Relaxed structures: FeTc on amorphous Al2O3

The learned potential PET-MAD made the oxide and the electrode by melting and quenching. DFT then relaxed the atoms toward forces of 0.1 eV/Å.

A periodic stack of oxide and electrode (Al58Fe47O87Tc46), relaxed in r2SCAN:
238
Lattice="10.5 0 0 0 10.5 0 0 0 27.4719" pbc="T T T"
Al 2.278 6.02 0.042
O 8.627 2.208 0.156
Al 1.269 2.847 0.267
O 0.588 6.444 0.293
O 8.709 8.143 0.39
Al 8.118 9.897 0.425
O 6.163 6.501 0.456
O 2.946 2.099 0.577
Al 4.444 1.056 0.696
O 8.785 5.663 0.671
O 0.54 1.13 1.069
O 10.413 3.72 1.168
Al 4.909 5.537 1.264
Al 7.382 7.41 1.304
O 2.213 8.989 1.422
O 6.757 9.029 1.505
O 3.301 6.143 1.602
Al 10.269 5.438 1.741
O 8.384 0.34 1.948
Al 9.016 2.04 1.894
O 5.505 0.958 2.128
O 7.687 3.111 2.553
O 5.597 4.666 2.597
Al 0.686 0.656 2.731
Al 6.708 10.216 2.781
O 0.923 6.111 2.938
O 7.219 6.694 2.909
Al 7.476 4.845 3.145
Al 2.025 9.074 3.078
Al 6.264 2.203 3.163
Al 2.638 6.2 3.238
O 10.238 1.988 3.348
O 9.232 5.233 3.333
O 2.329 0.355 3.403
O 0.255 9.527 3.392
O 5.806 9.079 4.01
O 7.103 0.921 4.111
O 3.088 4.736 4.07
O 2.603 7.786 4.094
Al 6.345 7.407 4.224
O 5.066 2.725 4.28
Al 4.92 4.511 4.333
Al 10.437 5.959 4.433
O 5.033 6.329 4.707
O 6.905 4.512 4.807
Al 0.052 2.836 4.892
Al 2.466 0.767 5.122
Al 10.446 9.222 5.107
O 0.555 4.524 5.244
O 1.715 2.33 5.324
O 0.233 7.485 5.36
O 4.164 0.636 5.556
O 7.404 7.54 5.626
Al 5.122 9.657 5.582
Al 7.81 0.988 5.732
O 9.012 2.465 5.672
Al 2.352 4.257 5.723
O 1.575 9.776 5.774
O 9.034 9.987 5.803
Al 4.948 2.259 6.037
Al 2.145 7.88 6.011
Al 7.777 3.701 6.111
O 4.106 3.871 6.177
O 4.087 8.365 6.225
O 2.689 6.132 6.337
Al 4.413 6.615 6.358
O 6.596 10.155 6.431
O 6.709 2.309 6.504
Al 7.846 8.97 6.667
O 8.33 5.075 7.034
Al 7.3 6.467 7.076
O 5.651 6.037 7.397
O 7.846 7.876 7.997
Tc 2.168 9.968 7.987
Tc 3.688 3.205 8.217
Fe 4.509 0.807 8.408
Fe 2.377 5.708 8.405
Fe 1.149 3.412 8.491
Tc 0.307 1.227 8.647
Tc 6.808 2.25 8.904
Fe 8.063 4.689 8.949
Tc 5.133 4.83 9.164
Tc 1.755 8 9.214
Fe 4.155 9.143 9.55
Fe 8.611 0.687 9.57
Tc 0.246 5.347 9.732
Tc 2.66 1.194 9.853
Tc 7.505 7.826 9.993
Fe 6.232 10.493 10.014
Tc 9.152 2.975 10.262
Fe 3.877 6.761 10.331
Tc 0.523 9.976 10.297
Tc 2.59 4.142 10.375
Fe 10.002 7.563 10.447
Fe 4.857 2.489 10.462
Fe 0.813 2.167 10.971
Tc 6.864 3.853 10.956
Fe 6.167 6.291 11.1
Fe 8.594 5.7 11.158
Tc 8.459 9.422 11.303
Fe 1.716 6.568 11.445
Fe 2.775 8.793 11.469
Fe 4.303 0.436 11.616
Fe 7.28 1.373 11.65
Fe 4.542 4.661 11.806
Tc 5.674 8.671 11.838
Tc 0.395 4.299 11.966
Fe 9.689 1.034 12.204
Tc 3.007 2.662 12.407
Fe 1.779 0.348 12.518
Tc 0.205 8.931 12.624
Fe 10.165 6.476 12.821
Fe 5.672 2.568 12.933
Tc 8.685 3.505 12.966
Tc 4.41 6.807 13.148
Fe 2.507 4.967 13.2
Tc 7.638 7.331 13.209
Tc 6.73 5.064 13.276
Fe 3.703 9.283 13.539
Tc 5.733 0.242 13.687
Fe 0.712 2.379 13.699
Fe 1.983 7.268 13.758
Tc 8.123 9.797 13.784
Tc 3.314 1.299 14.384
Tc 7.871 1.68 14.414
Tc 4.564 4.095 14.42
Fe 10.352 0.277 14.465
Fe 0.543 4.991 14.536
Fe 5.872 8.511 14.555
Tc 9.898 8.152 14.827
Tc 1.87 9.495 15.048
Tc 8.763 5.687 15.106
Fe 5.758 6.255 15.342
Fe 7.13 3.895 15.442
Fe 5.444 2.004 15.55
Fe 2.144 3.259 15.579
Fe 3.771 7.687 15.64
Tc 9.763 3.022 15.655
Fe 3.025 5.492 15.707
Fe 4.268 10.094 15.905
Fe 1.311 7.184 16.073
Tc 7.773 8.169 16.119
Fe 1.123 1.113 16.228
Fe 6.547 10.462 16.164
Fe 8.908 0.191 16.353
Fe 0.751 4.936 16.934
Tc 5.144 4.034 17.048
Fe 0.271 9.356 17.026
Tc 3.38 1.698 17.315
Tc 7.593 2.221 17.291
Tc 9.691 6.854 17.287
Fe 5.585 8.413 17.285
Tc 7.097 6.049 17.398
Fe 8.868 4.462 17.543
Tc 2.692 8.966 17.562
Tc 0.396 2.776 17.931
Tc 4.523 6.233 17.877
Fe 2.822 4.061 17.992
Tc 2.243 6.685 18.202
Tc 5.513 1.898 18.529
Fe 4.591 10.185 18.507
Fe 7.133 10.331 18.457
Tc 1.664 0.475 18.597
Tc 9 8.738 18.589
Tc 9.606 0.694 18.655
Tc 8.67 2.974 19.322
Al 6.336 5.391 19.935
O 1.749 6.444 20.06
O 9.393 7.679 20.341
O 5.413 1.933 20.515
Al 3.385 5.844 20.692
O 6.497 6.986 20.724
O 7.647 4.459 20.834
O 4.833 4.698 20.809
Al 0.312 6.816 20.95
Al 6.289 0.381 21.211
Al 7.962 7.767 21.35
O 10.387 5.159 21.635
O 7.104 9.276 21.553
Al 5.09 3.175 21.702
O 3.843 7.287 21.684
Al 5.424 8.161 21.713
O 4.756 9.903 21.814
Al 8.718 4.92 22.155
O 2.545 5.202 22.189
O 0.935 7.654 22.355
O 6.743 1.53 22.534
O 8.677 6.759 22.723
O 3.952 2.071 22.768
Al 1.046 4.787 22.942
Al 2.558 6.926 23.019
Al 3.95 0.217 23.096
O 6.056 7.316 23.19
O 8.869 3.63 23.334
O 5.569 3.942 23.268
Al 7.896 2.203 23.625
O 2.265 0.516 23.712
O 1.084 3.187 23.685
Al 5.447 5.668 23.672
Al 10.17 7.301 23.806
Al 2.527 2.273 23.974
O 2.898 8.472 24.112
O 0.95 6.075 24.164
O 10.4 9.137 24.223
Al 5.232 2.319 24.265
O 3.859 6.132 24.254
O 9.27 1.318 24.371
O 4.962 0.457 24.527
Al 1.585 9.586 24.484
Al 7.117 7.622 24.666
O 7.481 9.392 24.701
Al 10.207 2.879 24.845
Al 9.046 10.113 24.913
O 6.824 2.344 25.032
O 6.574 5.883 25.051
O 3.698 2.849 25.152
Al 3.976 7.555 25.223
O 8.989 7.175 25.295
O 5.523 8.239 25.619
Al 5.813 9.983 25.77
O 9.772 4.184 25.872
O 0.807 2.017 26.13
O 1.662 9.841 26.257
Al 6.259 5.304 26.616
O 9.451 10.218 26.635
O 3.031 7.427 26.697
Al 6.979 2.169 26.817
O 6.907 0.305 26.895
Al 0.466 0.468 26.919
Al 3.76 3.3 26.879
Al 9.546 6.87 26.949
O 7.186 3.978 27.056
O 4.618 4.844 27.116
O 5.248 2.287 27.23
O 2.198 4.288 27.166
O 4.305 10.088 27.187
Al 8.931 3.973 27.335
Al 2.871 9.095 27.351

A periodic stack of oxide and electrode (Al58Fe47O87Tc46), relaxed in r2SCAN:
238
Lattice="10.5 0 0 0 10.5 0 0 0 26.4977" pbc="T T T"
O 9.81 0.597 0.066
O 7.102 2.194 0.321
O 2.364 1.453 0.375
O 6.755 7.303 0.376
O 2.138 9.553 0.464
Al 2.076 7.658 0.662
O 3.957 7.672 0.838
Al 0.314 9.739 0.844
Al 8.191 0.889 0.873
O 5.04 3.376 1.023
Al 6.796 3.953 1.053
O 0.145 2.918 1.157
Al 1.292 4.453 1.24
O 0.461 8.091 1.534
O 2.053 6.132 1.583
Al 2.539 0.394 1.814
O 10.227 5.181 1.879
O 6.345 5.438 2.091
Al 7.051 7.04 2.144
Al 9.552 3.614 2.304
O 0.821 0.223 2.386
Al 4 3.203 2.433
O 7.827 3.619 2.437
O 8.548 0.573 2.523
O 2.481 3.996 2.464
Al 10.398 6.793 2.546
Al 4.288 8.095 2.508
O 3.582 1.553 2.835
O 6.035 8.368 2.805
O 8.663 7.199 2.88
O 3.547 9.629 2.887
Al 2.466 5.616 3.342
Al 10.015 0.904 3.4
O 3.922 6.707 3.568
Al 6.668 4.5 3.684
O 9.954 2.683 3.751
O 4.928 3.853 3.814
O 1.049 6.599 3.888
Al 4.108 0.4 4.029
Al 6.401 9.245 4.335
O 5.893 0.438 4.392
O 6.716 6.187 4.5
O 9.152 5.243 4.678
Al 8.442 6.859 4.705
O 7.327 3.311 4.912
O 2.417 4.594 4.869
Al 5.057 6.681 4.942
Al 9.081 3.584 5.034
O 7.86 8.713 5.022
O 10.01 0.276 5.073
O 5.168 8.421 5.336
O 3.166 0.375 5.482
Al 6.563 1.821 5.456
Al 3.989 3.821 5.46
Al 0.939 6.874 5.622
O 9.873 7.64 5.612
Al 9.335 9.282 5.787
O 4.983 2.351 6
O 4.639 5.377 6.032
O 2.263 7.904 6.092
Al 1.357 3.955 6.202
O 10.225 3.038 6.314
O 7.939 1.338 6.464
Al 2.571 9.569 6.54
O 2.74 3 6.647
O 0.807 5.525 6.746
Al 9.804 1.199 6.768
Al 3.668 1.518 6.947
Tc 5.155 8.512 7.388
O 9.661 9.927 7.382
Tc 5.002 6.059 7.847
Fe 9.307 3.551 8.274
Tc 2.711 7.576 8.369
Tc 1.087 10.337 8.446
Tc 7.429 1.406 8.496
Tc 3.926 10.201 8.72
Tc 0.505 5.782 8.75
Tc 7.062 7.276 8.833
Fe 6.412 9.794 8.871
Tc 6.42 4.603 9.05
Fe 10.364 1.823 9.425
Tc 9.001 9.978 9.4
Fe 0.577 8.139 9.455
Fe 2.416 1.634 9.567
Tc 3.796 5.026 9.687
Fe 8.736 5.32 9.68
Tc 5.196 1.686 9.768
Tc 1.439 4.012 9.888
Tc 4.605 7.649 10.079
Tc 7.719 2.968 10.311
Fe 2.536 9.209 10.357
Tc 9.119 7.471 10.554
Fe 2.181 6.599 10.709
Fe 0.644 10.4 10.913
Fe 7.246 0.618 10.99
Fe 6.621 6.214 11.049
Tc 7.148 8.711 10.974
Fe 3.537 3.079 11.145
Fe 9.887 3.695 11.189
Fe 5.061 9.912 11.217
Fe 3.216 0.615 11.642
Fe 9.362 1.373 11.588
Tc 5.741 3.936 11.602
Fe 0.039 5.898 11.632
Tc 1.208 2.016 12.002
Tc 4.151 5.939 12.045
Fe 0.808 8.163 12.049
Fe 9.235 9.556 12.241
Fe 5.445 1.553 12.45
Fe 8.222 4.989 12.448
Fe 3.219 8.348 12.415
Tc 1.797 4.364 12.546
Fe 5.652 8 12.689
Fe 7.693 2.49 12.838
Tc 8.216 7.547 13.194
Tc 6.947 10.161 13.424
Tc 1.664 10.332 13.441
Fe 6.276 5.845 13.521
Tc 3.379 2.316 13.619
Tc 9.898 3.317 13.745
Fe 1.937 6.592 13.707
Fe 9.659 0.777 13.81
Fe 10.202 5.763 14.016
Tc 4.357 9.89 13.968
Fe 3.906 4.767 14.142
Fe 5.926 3.533 14.174
Tc 10.354 8.35 14.36
Tc 4.205 7.286 14.53
Fe 1.197 2.136 14.714
Fe 5.237 1.484 15.05
Fe 7.547 1.638 15.012
Fe 1.775 4.42 15.113
Tc 8.051 4.287 15.232
Tc 6.446 8.086 15.261
Fe 2.14 8.565 15.345
Tc 8.471 9.88 15.518
Fe 2.942 0.673 15.57
Fe 0.512 0.023 15.703
Tc 8.531 6.701 15.696
Tc 5.718 5.492 15.891
Fe 0.868 6.56 16.111
Tc 9.568 2.1 16.267
Tc 3.768 3.303 16.332
Fe 10.325 4.446 16.319
Fe 6.088 10.212 16.285
Fe 3.224 6.118 16.42
Tc 4.094 8.912 16.737
Tc 6.528 3.161 16.975
Tc 10.2 8.46 16.998
Tc 1.537 2.209 17.111
Tc 4.475 1.099 17.437
Fe 1.875 10.016 17.481
Tc 7.575 0.97 17.605
Tc 7.796 8.383 17.601
Fe 1.878 4.661 17.714
Tc 5.412 7.182 17.662
Fe 7.494 5.547 17.767
Fe 9.994 0.295 17.912
Tc 8.965 3.553 18.126
Tc 4.675 4.684 18.06
Fe 2.001 7.66 18.07
Fe 9.765 6.176 18.157
Al 3.205 0.083 19.481
O 4.573 1.457 19.567
O 7.325 8.387 19.644
O 1.987 9.255 19.623
O 7.391 0.568 19.741
O 9.886 0.424 20.018
O 9.947 3.173 19.987
O 4.633 4.051 20.013
Al 8.711 1.851 20.075
O 2.166 1.484 20.22
Al 7.394 6.69 20.249
Al 8.487 9.591 20.157
O 4.568 9.656 20.324
Al 5.766 0.469 20.402
Al 3.582 2.671 20.426
Al 0.605 9.741 20.54
O 5.44 6.76 20.563
Al 0.975 2.732 20.697
O 9.906 8.478 20.749
O 2.233 3.962 20.938
O 7.205 4.874 20.992
Al 5.479 5.08 21.079
Al 4.583 8.156 21.194
O 8.3 2.208 21.797
O 8.156 9.797 21.92
O 6.014 1.091 21.977
O 7.888 7.132 21.986
Al 8.142 3.949 22.145
O 3.886 2.542 22.234
O 3.143 8.136 22.242
O 0.999 10.102 22.256
O 0.619 2.384 22.417
Al 3.162 4.123 22.449
Al 9.17 8.312 22.398
O 5.517 8.615 22.625
O 4.699 5.015 22.676
Al 7.667 0.773 22.812
O 9.553 4.62 22.955
Al 1.668 8.647 23.026
Al 0.377 0.893 23.326
O 0.186 7.732 23.267
Al 6.851 7.741 23.288
Al 5.011 1.629 23.358
Al 0.449 3.762 23.501
O 7.251 4.004 23.69
O 2.013 4.639 23.658
Al 4.113 9.093 23.685
O 3.949 0.354 23.946
O 9.237 0.516 23.852
Al 5.626 4.703 24.249
O 8.194 8.473 24.191
O 6.551 0.751 24.261
O 6.45 6.419 24.411
O 2.492 9.062 24.498
O 1.347 1.144 24.734
O 5.029 2.988 24.682
Al 8.731 4.318 24.746
O 10.127 3.215 24.982
Al 0.055 7.302 24.987
O 5.188 8.657 25.096
O 9.329 6.069 25.211
Al 8.938 9.897 25.227
Al 2.57 5.268 25.276
O 4.31 5.66 25.359
Al 2.755 0.219 25.483
O 1.633 6.761 25.592
Al 6.012 10.166 25.554
Al 7.704 6.48 25.683
O 10.224 8.82 25.772
O 7.504 4.727 26.114
Al 5.084 7.166 26.06
Al 0.834 2.242 26.162
O 1.87 3.975 26.156
Al 5.365 2.185 26.257
O 4.756 0.551 26.402
O 7.548 10.013 26.392

A periodic stack of oxide and electrode (Al58Fe47O87Tc46), relaxed in r2SCAN:
238
Lattice="10.5 0 0 0 10.5 0 0 0 27.4129" pbc="T T T"
O 8.726 8.407 0.052
O 0.87 0.996 0.247
O 6.278 0.366 0.331
O 8.562 2.113 0.396
O 6.089 7.65 0.446
Al 6.993 9.165 0.364
Al 6.882 6.119 0.61
Al 9.787 7.22 0.78
Al 10.106 1.778 1.145
Al 3.903 6.367 1.149
Al 2.397 1.682 1.22
O 5.379 5.248 1.244
Al 2.217 8.959 1.465
Al 7.444 1.159 1.649
O 8.379 6.361 1.683
O 0.789 7.794 1.655
O 3.474 3.023 1.848
O 3.63 7.968 2.029
O 7.501 9.832 2.049
O 2.542 0.112 2.144
O 6.409 2.487 2.131
Al 5.157 3.632 2.104
O 2.666 5.514 2.212
O 0.97 2.439 2.256
O 9.226 1.243 2.587
Al 1.434 6.583 2.915
O 10.458 5.673 3.172
Al 2.812 3.916 3.282
Al 8.785 6.208 3.388
Al 0.021 1.729 3.655
O 4.609 4.286 3.695
Al 7.398 9.269 3.695
Al 4.039 8.137 3.79
Al 2.687 0.539 3.855
O 5.949 8.276 3.984
O 2.014 7.739 4.107
O 8.535 7.846 4.064
O 3.173 2.188 4.251
O 3.787 9.801 4.409
O 1.011 0.48 4.474
O 1.885 4.729 4.633
O 8.523 4.915 4.606
O 7.611 0.116 4.798
O 10.312 2.979 4.8
Al 0.009 4.842 4.859
O 4.311 6.852 4.992
Al 4.707 5.2 5.154
O 6.163 2.731 5.448
Al 4.369 2.492 5.536
O 10.356 6.547 5.614
Al 5.977 7.446 5.623
Al 7.379 4.128 5.728
O 6.298 5.565 5.796
Al 1.305 7.727 5.768
Al 9.092 7.788 5.774
Al 7.254 1.35 5.951
O 10.319 8.959 6.067
O 3.857 4.072 6.244
Al 3.857 9.775 6.203
Al 0.812 10.364 6.182
O 4.089 1.005 6.445
O 2.199 9.28 6.432
O 8.395 2.754 6.532
Al 2.232 4.81 6.491
Al 10.21 2.721 6.585
O 7.513 7.93 6.577
O 5.21 8.781 6.596
O 0.539 4.274 6.75
O 2.259 6.565 6.764
O 0.523 1.285 7.105
O 6.781 0.571 7.416
Al 6.601 9.334 7.585
Tc 4.069 1.03 8.478
Tc 2.446 7.194 8.665
Fe 8.453 3.121 8.759
Tc 1.009 4.212 8.894
Tc 3.759 3.423 9.08
Tc 7.381 7.335 9.063
Tc 1.681 1.678 9.155
Tc 5.871 4.792 9.211
Tc 8.918 5.429 9.53
Tc 6.216 2.042 9.614
Tc 2.869 9.597 9.65
Tc 0.512 8.158 9.724
Tc 4.82 7.537 9.812
Tc 8.173 9.641 9.778
Fe 5.518 10.025 9.978
Fe 3.315 5.548 10.092
Tc 10.45 0.095 10.193
Fe 10.122 3.031 10.579
Tc 0.743 5.683 10.839
Fe 7.523 3.865 10.889
Tc 8.109 1.406 11.042
Fe 4.105 1.534 10.997
Fe 9.025 7.583 11.044
Fe 2.186 3.315 11.082
Fe 6.872 6.064 11.111
Fe 2.419 7.362 11.313
Fe 1.996 0.662 11.391
Tc 4.862 4.083 11.422
Tc 6.643 8.443 11.658
Tc 3.824 9.395 11.995
Tc 9.19 5.481 12.194
Tc 0.718 8.865 12.214
Tc 4.775 6.717 12.261
Tc 8.858 9.752 12.268
Tc 5.925 0.143 12.463
Fe 6.273 2.51 12.545
Fe 2.88 5.126 12.647
Tc 0.071 1.393 12.689
Tc 8.765 3.202 12.956
Fe 0.739 3.805 13.176
Fe 6.685 4.793 13.221
Tc 3.084 2.211 13.272
Fe 8.021 1.097 13.673
Fe 0.886 6.243 13.671
Fe 1.878 10.345 13.651
Fe 7.173 6.921 13.78
Tc 2.93 7.733 13.817
Fe 9.44 7.712 13.786
Fe 5.308 8.522 14.088
Fe 4.929 3.54 14.195
Tc 7.505 9.307 14.385
Fe 9.034 5.065 14.55
Fe 5.763 1.295 14.698
Tc 3.876 10.354 14.727
Tc 10.125 10.426 14.718
Tc 4.772 6.079 14.817
Tc 2.765 4.292 14.937
Tc 7.276 3.196 15.247
Fe 0.975 8.418 15.196
Tc 1.435 1.91 15.259
Fe 9.588 2.455 15.361
Fe 0.502 4.432 15.69
Fe 3.763 2.089 15.999
Fe 10.023 6.564 16.021
Fe 7.935 0.652 16.079
Tc 7.107 5.594 16.091
Fe 2.106 6.477 16.106
Tc 3.704 8.421 16.322
Tc 9.013 8.752 16.282
Fe 5.953 9.926 16.344
Fe 6.287 7.686 16.353
Fe 1.935 10.237 16.366
Tc 5.022 4.215 16.661
Tc 5.999 1.966 17.133
Fe 8.992 4.401 17.089
Tc 10.29 0.415 17.286
Tc 2.426 4.19 17.434
Fe 4.452 6.337 17.454
Fe 4.255 0.319 17.701
Fe 8.534 2.074 17.813
Fe 0.19 3.025 17.797
Tc 0.54 8.191 17.777
Tc 2.195 1.655 17.891
Fe 8.656 6.708 18.003
Fe 0.499 5.541 18.134
Fe 7.546 8.813 18.105
Tc 6.962 3.835 18.379
Tc 2.571 7.093 18.566
Fe 5.141 8.66 18.565
Fe 2.484 9.604 18.644
Fe 6.854 0.427 18.672
Fe 4.191 3.077 18.746
Fe 6.457 6.392 18.779
Al 8.72 9.845 20.139
Al 8.501 2.122 20.322
O 10.445 8.96 20.282
O 7.056 3.459 20.585
O 3.036 6.698 20.585
O 7.31 0.59 20.658
O 9.669 0.775 20.714
O 4.019 3.816 20.686
O 6.863 6.112 20.672
O 2.611 9.975 20.685
O 1.511 1.78 20.836
O 4.873 1.348 20.896
O 5.307 8.832 20.898
Al 0.75 10.498 20.922
Al 3.483 8.375 20.971
Al 3.136 1.181 21.08
Al 5.484 3.016 21.228
O 9.39 3.428 21.23
Al 8.091 4.849 21.427
Al 3.097 5.149 21.387
O 9.501 6.031 21.441
Al 6.666 7.69 21.379
Al 9.794 7.766 21.386
O 8.203 8.588 21.449
Al 5.87 10.48 21.417
Al 0.562 3.056 21.622
O 1.421 4.65 21.821
Al 0.292 5.762 22.669
O 0.516 7.515 22.661
O 3.292 8.175 22.738
O 0.924 10.123 22.668
O 3.189 1.256 22.891
O 3.931 5.461 22.938
O 5.571 2.961 22.976
O 5.754 0.038 23.143
O 7.629 5.007 23.115
O 6.161 7.527 23.082
O 0.592 2.469 23.282
Al 1.672 8.596 23.511
Al 1.617 0.904 23.678
Al 4.46 7.081 23.704
Al 4.718 1.553 23.796
Al 4.902 4.315 23.971
Al 7.057 6.307 24.07
O 0.045 5.148 24.284
O 3.951 3.053 24.748
Al 5.717 9.635 24.718
Al 0.361 3.372 24.808
O 5.521 5.753 24.779
O 2.183 9.821 24.776
O 1.966 7.244 24.882
O 8.475 6.972 24.965
O 4.544 8.321 25.063
O 4.918 0.607 25.304
O 1.424 1.665 25.334
O 10.167 9.646 25.54
O 9.334 3.574 25.683
Al 9.262 5.458 25.674
Al 8.769 8.66 25.698
O 7.144 9.326 25.678
Al 2.754 2.722 25.922
O 1.713 4.153 25.948
Al 2.995 8.309 25.912
Al 1.629 5.96 26.102
Al 1.101 10.415 26.191
O 6.258 2.827 26.36
Al 7.869 3.294 26.675
Al 5.306 1.453 26.786
O 7.799 5.118 26.84
O 10.474 6.208 26.845
O 3.031 6.66 27.034
O 3.509 1.765 27.178
O 2.23 9.287 27.173

A periodic stack of oxide and electrode (Al58Fe47O87Tc46), relaxed in r2SCAN:
238
Lattice="10.5 0 0 0 10.5 0 0 0 26.5006" pbc="T T T"
Al 7.812 6.959 0.199
O 8.259 0.562 0.294
O 5.347 3.247 0.41
O 6.041 6.637 0.388
O 3.91 8.548 0.519
Al 5.133 5.106 0.558
O 3.355 5.256 0.874
Al 2.138 7.58 1.012
O 4.595 0.745 1.113
O 7.071 8.897 1.141
O 0.743 6.226 1.238
Al 0.794 2.095 1.322
Al 6.89 3.134 1.26
Al 3.011 10.209 1.305
Al 5.442 8.09 1.499
O 8.667 7.07 1.721
O 1.639 3.511 1.753
O 1.607 9.117 1.787
Al 8.573 0.848 1.937
O 2.109 1.105 2.015
O 6.5 4.654 2.058
O 7.002 1.659 2.328
Al 2.127 5.172 2.299
O 9.877 1.96 2.378
O 9.378 9.894 2.383
O 2.799 6.917 2.6
Al 8.301 8.552 2.551
Al 5.43 0.741 2.748
Al 9.954 6.259 2.684
O 5.02 9.485 2.711
Al 2.704 2.558 3.019
O 5.718 7.153 3.082
O 3.333 4.229 3.337
Al 0.582 9.277 3.329
O 0.677 5.258 3.53
Al 6.693 5.7 3.488
O 4.266 1.808 3.586
O 10.08 7.828 3.58
O 8.392 5.949 4.001
Al 10.35 1.638 4.072
Al 3.102 7.527 4.207
O 7.588 8.516 4.212
Al 5.794 8.825 4.198
O 1.473 2.259 4.309
O 1.982 8.864 4.468
O 6.1 0.279 4.563
O 10.439 10.459 4.552
O 8.869 2.181 4.893
Al 3.98 4.717 4.858
O 5.749 4.99 4.906
Al 9.004 7.383 4.989
O 4.324 8.48 5.141
Al 1.063 5.379 5.236
O 2.788 6.016 5.186
Al 4.575 1.713 5.342
Al 7.373 1.265 5.407
O 3.13 0.809 5.923
O 6.137 2.439 5.856
O 3.571 3.282 5.878
O 10.447 6.535 5.871
Al 2.832 9.529 5.944
Al 1.882 2.279 6.095
O 0.785 3.877 6.132
Al 9.971 10.284 6.297
Al 9.658 3.081 6.355
Al 6.506 4.148 6.381
O 8.285 4.207 6.405
O 9.245 8.552 6.366
O 8.184 0.305 6.631
O 0.216 1.508 6.62
O 1.068 9.406 6.895
Al 0.248 7.691 7.181
Tc 7.108 9.138 7.542
Tc 3.598 4.098 7.902
Fe 4.786 9.552 7.996
Fe 8.402 4.072 8.346
Tc 2.487 8.685 8.415
Tc 2.24 6.132 8.569
Fe 9.864 2.102 8.748
Tc 7.233 6.731 8.738
Tc 1.194 3.806 8.797
Tc 5.845 4.713 8.826
Tc 4.752 7.123 8.786
Fe 9.042 8.431 8.88
Fe 0.299 10.236 8.899
Tc 8.118 0.343 9.014
Tc 2.887 0.869 9.173
Fe 9.826 5.826 9.176
Tc 5.556 0.7 9.676
Fe 0.527 7.71 9.759
Tc 4.255 2.812 9.916
Tc 7.233 2.656 9.995
Fe 6.791 8.899 10.001
Fe 4.163 9.199 10.216
Fe 3.82 5.232 10.314
Fe 9.84 3.708 10.606
Fe 7.837 5.126 10.561
Fe 2.795 7.263 10.723
Fe 1.705 9.663 10.662
Tc 1.435 2.243 10.896
Tc 1.428 5.104 10.928
Fe 8.624 7.205 11.017
Fe 9.615 1.414 11.098
Tc 9.459 9.499 11.178
Tc 5.581 7.111 11.261
Fe 7.387 0.454 11.493
Tc 5.785 4.421 11.592
Tc 3.348 0.79 11.77
Fe 5.692 1.958 12.104
Tc 0.501 7.676 12.207
Fe 5.296 9.883 12.161
Tc 3.373 3.533 12.252
Tc 8.003 3.28 12.386
Fe 9.737 5.46 12.363
Tc 7.371 8.623 12.615
Tc 3.057 8.57 12.695
Tc 0.883 10.357 12.829
Fe 4.271 5.902 12.968
Tc 7.34 5.972 13.145
Fe 0.986 4.004 13.271
Fe 1.922 6.07 13.304
Fe 8.739 0.376 13.366
Fe 10.195 2.123 13.462
Fe 2.177 1.865 13.719
Fe 5.258 7.983 13.763
Fe 9.429 8.734 13.868
Fe 4.553 1.768 14.139
Tc 5.914 3.898 14.108
Tc 6.277 10.284 14.396
Fe 7.585 2.062 14.543
Fe 1.216 8.482 14.539
Fe 9.233 4.022 14.6
Tc 3.514 10.05 14.555
Fe 3.353 4.142 14.773
Tc 9.858 6.497 14.755
Tc 3.124 7.179 15.097
Fe 5.321 6.114 15.176
Tc 0.642 0.378 15.285
Tc 7.395 8.023 15.337
Fe 7.613 5.445 15.501
Fe 0.994 2.874 15.566
Fe 1.376 5.135 15.626
Fe 8.385 10.354 15.763
Tc 3.068 1.526 16.237
Fe 4.82 8.499 16.194
Tc 5.791 1.645 16.271
Fe 9.985 8.615 16.325
Tc 9.356 2.032 16.418
Fe 5.065 4.227 16.582
Fe 2.189 9.483 16.623
Tc 7.416 3.501 16.873
Fe 10.022 4.498 16.936
Tc 1.15 7.055 16.852
Fe 6.441 9.854 17.1
Fe 3.513 5.859 17.195
Fe 2.622 3.693 17.302
Tc 6.184 6.57 17.383
Tc 8.654 6.551 17.364
Tc 10.196 0.099 17.679
Tc 4.197 0.061 17.865
Tc 7.631 1.196 18.033
Tc 8.405 8.864 18.116
Tc 4.903 2.589 18.241
Fe 3.223 8.01 18.165
Tc 5.649 8.289 18.784
O 9.551 5.596 18.96
Al 0.122 7.093 19.416
O 0.376 0.49 19.588
O 3.238 0.219 19.78
O 1.516 8.206 20.025
Al 1.684 9.947 20.02
O 8.044 1.385 20.078
O 9.152 8.117 20.117
Al 9.205 4.496 20.241
Al 9.761 1.521 20.403
O 10.431 3.196 20.407
O 5.192 2.816 20.465
Al 3.729 1.695 20.554
O 1.069 5.878 20.62
O 6.2 7.749 20.649
Al 6.88 2.449 20.817
O 2.838 3.207 20.905
O 7.697 3.955 20.913
Al 1.371 4.13 20.997
Al 2.296 7.123 21.272
Al 7.816 8.148 21.27
Al 4.356 4.216 21.443
O 3.556 5.83 21.416
O 3.722 8.274 21.507
O 9.339 5.434 21.724
Al 5 6.975 21.756
O 1.748 10.247 21.821
O 5.824 5.291 21.866
O 4.191 0.863 22.127
O 9.629 0.873 22.091
Al 7.621 5.29 22.274
Al 3.413 9.782 22.314
O 6.767 1.727 22.465
O 7.397 9.406 22.488
O 7.792 7.039 22.646
O 1.142 4.429 22.704
Al 0.175 5.963 22.724
Al 8.004 0.496 22.831
O 1.303 7.375 22.844
Al 0.621 0.485 22.937
O 4.647 3.522 23.097
Al 5.152 1.838 23.272
O 5.39 7.022 23.552
O 1.322 1.909 23.743
Al 5.42 5.135 23.812
Al 6.874 8.07 23.867
O 7.191 4.746 23.987
O 3.302 9.131 23.96
Al 0.645 3.547 24.113
O 9.966 5.71 24.285
Al 1.646 8.441 24.289
O 9.479 3.063 24.407
O 0.779 9.999 24.364
O 8.291 0.459 24.518
O 4.923 1.079 24.822
O 5.985 9.278 25.037
Al 8.56 4.447 25.083
Al 1.65 1.072 25.3
O 4.462 4.974 25.265
O 8.073 8.067 25.301
Al 4.286 9.654 25.365
O 1.273 4.545 25.478
Al 8.954 1.737 25.607
O 1.451 7.454 25.742
O 2.856 2.535 25.867
Al 2.93 4.307 25.939
Al 0.232 6.005 25.937
Al 7.532 9.721 25.898
O 2.788 10.489 26.042
O 0.226 1.592 26.252
Al 4.426 1.883 26.298
O 8.036 3.122 26.402
O 8.925 5.588 26.374
